Relaxed structures from a DFT study of O2 adsorbed on β-Si3N4(0001) with 6.0 F and 6.0 NH per nm²

They can include metastable forms and reference structures, such as a clean host or a free molecule. Learned potentials proposed many of the starting structures, and made any amorphous part.

A slab (F9H27N60O2Si45, net moment 2 μB), relaxed in r2SCAN+rVV10 with the first 60 atoms held:
143
Lattice="13.1581 0 0 -6.5791 11.3953 0 0 0 25" pbc="T T F"
H 10.907 0.976 5
H 6.859 1.361 5
H 1.971 1.461 5
H 4.328 4.775 5
H 0.28 5.159 5
H 8.55 5.26 5
H -2.251 8.573 5
H 6.859 8.957 5
H 1.971 9.058 5
H 4.546 1.866 5.36
H -0.657 2.727 5.36
H 9.268 3.005 5.359
H -2.033 5.664 5.36
H 5.922 6.525 5.36
H 2.689 6.803 5.359
H 4.546 9.463 5.36
H -0.657 10.323 5.36
H -3.89 10.602 5.359
N 8.772 0 6.197
Si 10.487 0.212 6.197
Si 7.731 1.379 6.197
Si 1.52 2.207 6.197
N -0.203 2.392 6.197
N 4.609 2.426 6.197
N 8.752 2.779 6.197
N 2.193 3.798 6.197
Si 3.908 4.011 6.197
Si 1.152 5.177 6.197
Si 8.099 6.006 6.197
N -1.97 6.225 6.197
N 6.376 6.191 6.197
N 2.173 6.577 6.197
N -4.386 7.597 6.197
Si -2.672 7.809 6.197
Si 7.731 8.975 6.197
Si 1.52 9.804 6.197
N -0.203 9.989 6.197
N 4.609 10.023 6.197
N -4.406 10.375 6.197
N 4.386 0 7.649
N 10.985 1.02 7.649
N 1.97 1.372 7.649
N 6.782 1.406 7.649
Si 5.059 1.591 7.649
Si -1.152 2.42 7.649
Si 9.251 3.586 7.649
N -2.193 3.799 7.649
N 4.406 4.818 7.649
N 0.203 5.205 7.649
N 8.549 5.171 7.649
Si -1.52 5.389 7.649
Si 5.427 6.218 7.649
Si 2.672 7.384 7.649
N 4.386 7.597 7.649
N -2.173 8.617 7.649
N 1.97 8.969 7.649
N 6.782 9.003 7.649
Si 5.059 9.188 7.649
Si -1.152 10.017 7.649
Si -3.908 11.183 7.649
N 8.772 0 9.104
Si 10.488 0.202 9.092
Si 7.739 1.385 9.092
Si 1.51 2.211 9.093
N -0.218 2.386 9.104
N 4.621 2.416 9.104
N 8.755 2.794 9.104
N 2.193 3.798 9.104
Si 3.909 4.001 9.092
Si 1.16 5.184 9.092
Si 8.089 6.01 9.092
N -1.958 6.214 9.104
N 6.361 6.186 9.104
N 2.176 6.592 9.104
N -4.386 7.597 9.104
Si -2.669 7.799 9.092
Si 7.739 8.983 9.093
Si 1.509 9.807 9.093
N -0.219 9.983 9.104
N 4.621 10.013 9.104
N -4.403 10.391 9.104
N 10.949 1.028 10.536
N 1.995 1.398 10.537
N 6.793 1.371 10.536
N 4.368 4.829 10.535
N 0.213 5.169 10.536
N 8.574 5.197 10.536
N -2.208 8.624 10.537
N 1.994 8.995 10.537
N 6.793 8.97 10.537
Si 5.076 1.589 10.57
Si -1.163 2.406 10.57
Si 9.243 3.602 10.57
Si -1.503 5.386 10.569
Si 5.417 6.205 10.57
Si 2.665 7.4 10.571
Si 5.077 9.186 10.571
Si -1.162 10.003 10.572
Si -3.914 11.198 10.572
N 4.386 0 10.673
N -2.194 3.798 10.671
N 4.386 7.598 10.674
N -0.142 2.353 11.944
N 4.614 2.504 11.943
N 8.686 2.744 11.945
N 6.438 6.15 11.945
N -1.968 6.296 11.944
N 2.107 6.542 11.945
N -0.141 9.951 11.947
N 4.612 10.098 11.946
N -4.469 10.34 11.946
Si 10.464 0.23 11.981
Si 7.727 1.35 11.98
Si 1.545 2.218 11.981
Si 3.884 4.03 11.979
Si 1.147 5.149 11.981
Si 8.125 6.016 11.981
Si -2.693 7.824 11.981
Si 7.728 8.948 11.982
Si 1.545 9.814 11.982
N 8.772 0 12.134
N 2.193 3.798 12.133
N -4.386 7.596 12.133
H 4.658 1.992 12.814
H -0.608 2.59 12.811
H 9.124 3.03 12.812
H -1.939 5.774 12.811
H 5.972 6.389 12.812
H 2.546 6.827 12.812
H 4.638 9.574 12.812
H -0.608 10.203 12.81
H -4.013 10.614 12.809
F 10.924 1.073 13.254
F 6.769 1.328 13.255
F 2.04 1.4 13.257
F 4.344 4.871 13.254
F 0.188 5.125 13.254
F 8.624 5.197 13.254
F -2.231 8.659 13.257
F 6.768 8.923 13.255
F 2.047 8.995 13.255
O -2.228 11.259 14.488
O 4.395 0.928 15.053

A slab (F9H27N60O2Si45, net moment 2 μB), relaxed in r2SCAN+rVV10 with the first 60 atoms held:
143
Lattice="13.1581 0 0 -6.5791 11.3953 0 0 0 25" pbc="T T F"
H 10.907 0.976 5
H 6.859 1.361 5
H 1.971 1.461 5
H 4.328 4.775 5
H 0.28 5.159 5
H 8.55 5.26 5
H -2.251 8.573 5
H 6.859 8.957 5
H 1.971 9.058 5
H 4.546 1.866 5.36
H -0.657 2.727 5.36
H 9.268 3.005 5.359
H -2.033 5.664 5.36
H 5.922 6.525 5.36
H 2.689 6.803 5.359
H 4.546 9.463 5.36
H -0.657 10.323 5.36
H -3.89 10.602 5.359
N 8.772 0 6.197
Si 10.487 0.212 6.197
Si 7.731 1.379 6.197
Si 1.52 2.207 6.197
N -0.203 2.392 6.197
N 4.609 2.426 6.197
N 8.752 2.779 6.197
N 2.193 3.798 6.197
Si 3.908 4.011 6.197
Si 1.152 5.177 6.197
Si 8.099 6.006 6.197
N -1.97 6.225 6.197
N 6.376 6.191 6.197
N 2.173 6.577 6.197
N -4.386 7.597 6.197
Si -2.672 7.809 6.197
Si 7.731 8.975 6.197
Si 1.52 9.804 6.197
N -0.203 9.989 6.197
N 4.609 10.023 6.197
N -4.406 10.375 6.197
N 4.386 0 7.649
N 10.985 1.02 7.649
N 1.97 1.372 7.649
N 6.782 1.406 7.649
Si 5.059 1.591 7.649
Si -1.152 2.42 7.649
Si 9.251 3.586 7.649
N -2.193 3.799 7.649
N 4.406 4.818 7.649
N 0.203 5.205 7.649
N 8.549 5.171 7.649
Si -1.52 5.389 7.649
Si 5.427 6.218 7.649
Si 2.672 7.384 7.649
N 4.386 7.597 7.649
N -2.173 8.617 7.649
N 1.97 8.969 7.649
N 6.782 9.003 7.649
Si 5.059 9.188 7.649
Si -1.152 10.017 7.649
Si -3.908 11.183 7.649
N 8.772 0 9.104
Si 10.488 0.202 9.092
Si 7.738 1.385 9.092
Si 1.51 2.211 9.092
N -0.218 2.387 9.104
N 4.621 2.416 9.104
N 8.755 2.794 9.104
N 2.193 3.799 9.104
Si 3.91 4 9.093
Si 1.16 5.184 9.092
Si 8.089 6.01 9.092
N -1.958 6.215 9.104
N 6.36 6.185 9.104
N 2.176 6.593 9.104
N -4.386 7.597 9.104
Si -2.669 7.799 9.092
Si 7.738 8.982 9.092
Si 1.509 9.808 9.092
N -0.219 9.984 9.104
N 4.621 10.013 9.104
N -4.404 10.391 9.104
N 10.95 1.028 10.536
N 1.995 1.399 10.536
N 6.793 1.373 10.537
N 4.371 4.826 10.537
N 0.214 5.17 10.536
N 8.575 5.197 10.536
N -2.208 8.626 10.536
N 1.993 8.995 10.537
N 6.792 8.966 10.535
Si 5.076 1.589 10.572
Si -1.162 2.406 10.57
Si 9.245 3.602 10.569
Si -1.502 5.387 10.57
Si 5.417 6.204 10.571
Si 2.664 7.4 10.571
Si 5.076 9.185 10.57
Si -1.162 10.004 10.572
Si -3.915 11.199 10.571
N 4.386 0 10.673
N -2.192 3.799 10.671
N 4.385 7.596 10.674
N -0.141 2.353 11.945
N 4.611 2.499 11.947
N 8.69 2.745 11.944
N 6.439 6.151 11.945
N -1.967 6.298 11.944
N 2.107 6.543 11.946
N -0.142 9.953 11.946
N 4.612 10.097 11.945
N -4.475 10.341 11.943
Si 10.465 0.23 11.981
Si 7.729 1.353 11.981
Si 1.546 2.219 11.98
Si 3.886 4.028 11.982
Si 1.147 5.149 11.981
Si 8.126 6.016 11.981
Si -2.693 7.826 11.981
Si 7.725 8.946 11.98
Si 1.545 9.816 11.982
N 8.773 0.001 12.133
N 2.193 3.799 12.134
N -4.386 7.597 12.132
H 4.629 1.97 12.811
H -0.607 2.591 12.811
H 9.127 3.031 12.811
H -1.938 5.776 12.811
H 5.973 6.387 12.812
H 2.546 6.828 12.812
H 4.638 9.574 12.811
H -0.606 10.212 12.809
H -4.048 10.632 12.813
F 10.925 1.072 13.254
F 6.775 1.336 13.257
F 2.043 1.4 13.255
F 4.345 4.871 13.255
F 0.188 5.125 13.254
F 8.625 5.197 13.254
F -2.232 8.663 13.257
F 6.768 8.924 13.255
F 2.046 8.997 13.255
O 4.512 0.031 14.486
O -3.005 10.939 15.067
